Relaxed structures from a DFT study of perovskite SrTiO3 with 1 Zn for Sr in 8 formula units; stress-free

They can include metastable forms, forms that only their symmetry keeps from distorting, and reference structures, such as a clean host or a free molecule. Many lattices were held, and may come from another functional. Learned potentials proposed many of the starting structures, and made any amorphous part.

A crystal, started in the perovskite structure (Sr7Ti8ZnO24), loosely relaxed in PBEsol with the lattice free:
{"group": "Pm", "cell": {"a": 7.728, "b": 7.714, "c": 7.869, "beta": 90.65}, "sites": [["O", "1a", 0.1858, 0, 0.2004], ["O", "1a", 0.2644, 0, 0.7537], ["O", "1a", 0.7522, 0, 0.7087], ["O", "1a", 0.7801, 0, 0.2818], ["O", "1b", 0.2566, 0.5, 0.7198], ["O", "1b", 0.2769, 0.5, 0.2588], ["O", "1b", 0.7231, 0.5, 0.2092], ["O", "1b", 0.7618, 0.5, 0.7849], ["O", "2c", 0.0062, 0.2518, 0.7191], ["O", "2c", 0.2429, 0.276, 0.9911], ["O", "2c", 0.2702, 0.2257, 0.4859], ["O", "2c", 0.5011, 0.2184, 0.2276], ["O", "2c", 0.5106, 0.2526, 0.7651], ["O", "2c", 0.7349, 0.281, 0.494], ["O", "2c", 0.7928, 0.199, 0.9972], ["O", "2c", 0.9992, 0.2853, 0.2643], ["Sr", "1a", 0.0107, 0, 0.5101], ["Sr", "1a", 0.4923, 0, 0.995], ["Sr", "1a", 0.507, 0, 0.506], ["Sr", "1b", 0.4865, 0.5, 0.9959], ["Sr", "1b", 0.4928, 0.5, 0.5125], ["Sr", "1b", 0.9945, 0.5, 0.011], ["Sr", "1b", 0.9985, 0.5, 0.5109], ["Ti", "2c", 0.2424, 0.2508, 0.2533], ["Ti", "2c", 0.2446, 0.2483, 0.7597], ["Ti", "2c", 0.7437, 0.2544, 0.2632], ["Ti", "2c", 0.7562, 0.2436, 0.7641], ["Zn", "1a", 0.9541, 0, 0.0803]]}

A crystal, started in the perovskite structure (Sr7Ti8ZnO24), relaxed in PBEsol with the lattice free:
{"group": "Amm2", "cell": {"a": 7.669, "b": 11.009, "c": 11.179}, "sites": [["O", "2a", 0, 0, 0.268], ["O", "2a", 0, 0, 0.7905], ["O", "2b", 0.5, 0, 0.2604], ["O", "2b", 0.5, 0, 0.725], ["O", "4d", 0, 0.2333, 0.9862], ["O", "4e", 0.5, 0.2308, 0.5307], ["O", "8f", 0.2155, 0.1252, 0.6351], ["O", "8f", 0.2377, 0.128, 0.1377], ["O", "8f", 0.2556, 0.1279, 0.3852], ["O", "8f", 0.2973, 0.1204, 0.8877], ["Sr", "2a", 0, 0, 0.0098], ["Sr", "2a", 0, 0, 0.4934], ["Sr", "2b", 0.5, 0, 0.4944], ["Sr", "4d", 0, 0.2438, 0.2542], ["Sr", "4e", 0.5, 0.2448, 0.2496], ["Ti", "4c", 0.2418, 0, 0.7411], ["Ti", "4c", 0.2523, 0, 0.2457], ["Ti", "8f", 0.2554, 0.2459, 0.999], ["Zn", "2b", 0.5, 0, 0.9176]]}

A crystal, started in the perovskite structure (Sr7Ti8ZnO24), relaxed in r2SCAN+rVV10 with the lattice free:
{"group": "Amm2", "cell": {"a": 7.682, "b": 11.024, "c": 11.184}, "sites": [["O", "2a", 0, 0, 0.2663], ["O", "2a", 0, 0, 0.7891], ["O", "2b", 0.5, 0, 0.2604], ["O", "2b", 0.5, 0, 0.7271], ["O", "4d", 0, 0.2339, 0.9873], ["O", "4e", 0.5, 0.2314, 0.5292], ["O", "8f", 0.2177, 0.1251, 0.6351], ["O", "8f", 0.239, 0.1277, 0.1372], ["O", "8f", 0.2549, 0.1282, 0.3848], ["O", "8f", 0.2962, 0.1202, 0.8878], ["Sr", "2a", 0, 0, 0.0096], ["Sr", "2a", 0, 0, 0.4933], ["Sr", "2b", 0.5, 0, 0.4954], ["Sr", "4d", 0, 0.2441, 0.2541], ["Sr", "4e", 0.5, 0.2451, 0.2497], ["Ti", "4c", 0.2423, 0, 0.7417], ["Ti", "4c", 0.2527, 0, 0.2456], ["Ti", "8f", 0.2554, 0.2458, 0.9991], ["Zn", "2b", 0.5, 0, 0.9203]]}

A crystal, started in the perovskite structure (Sr7Ti8ZnO24), relaxed in LDA with the lattice free:
{"group": "Amm2", "cell": {"a": 7.607, "b": 10.894, "c": 11.052}, "sites": [["O", "2a", 0, 0, 0.268], ["O", "2a", 0, 0, 0.791], ["O", "2b", 0.5, 0, 0.2592], ["O", "2b", 0.5, 0, 0.7239], ["O", "4d", 0, 0.2336, 0.9848], ["O", "4e", 0.5, 0.2305, 0.5308], ["O", "8f", 0.2148, 0.1256, 0.6345], ["O", "8f", 0.2365, 0.1285, 0.1371], ["O", "8f", 0.2562, 0.1273, 0.3844], ["O", "8f", 0.2981, 0.1201, 0.887], ["Sr", "2a", 0, 0, 0.011], ["Sr", "2a", 0, 0, 0.494], ["Sr", "2b", 0.5, 0, 0.4947], ["Sr", "4d", 0, 0.2441, 0.2548], ["Sr", "4e", 0.5, 0.2445, 0.2503], ["Ti", "4c", 0.2422, 0, 0.7422], ["Ti", "4c", 0.2521, 0, 0.2475], ["Ti", "8f", 0.255, 0.2457, 0.0002], ["Zn", "2b", 0.5, 0, 0.9175]]}
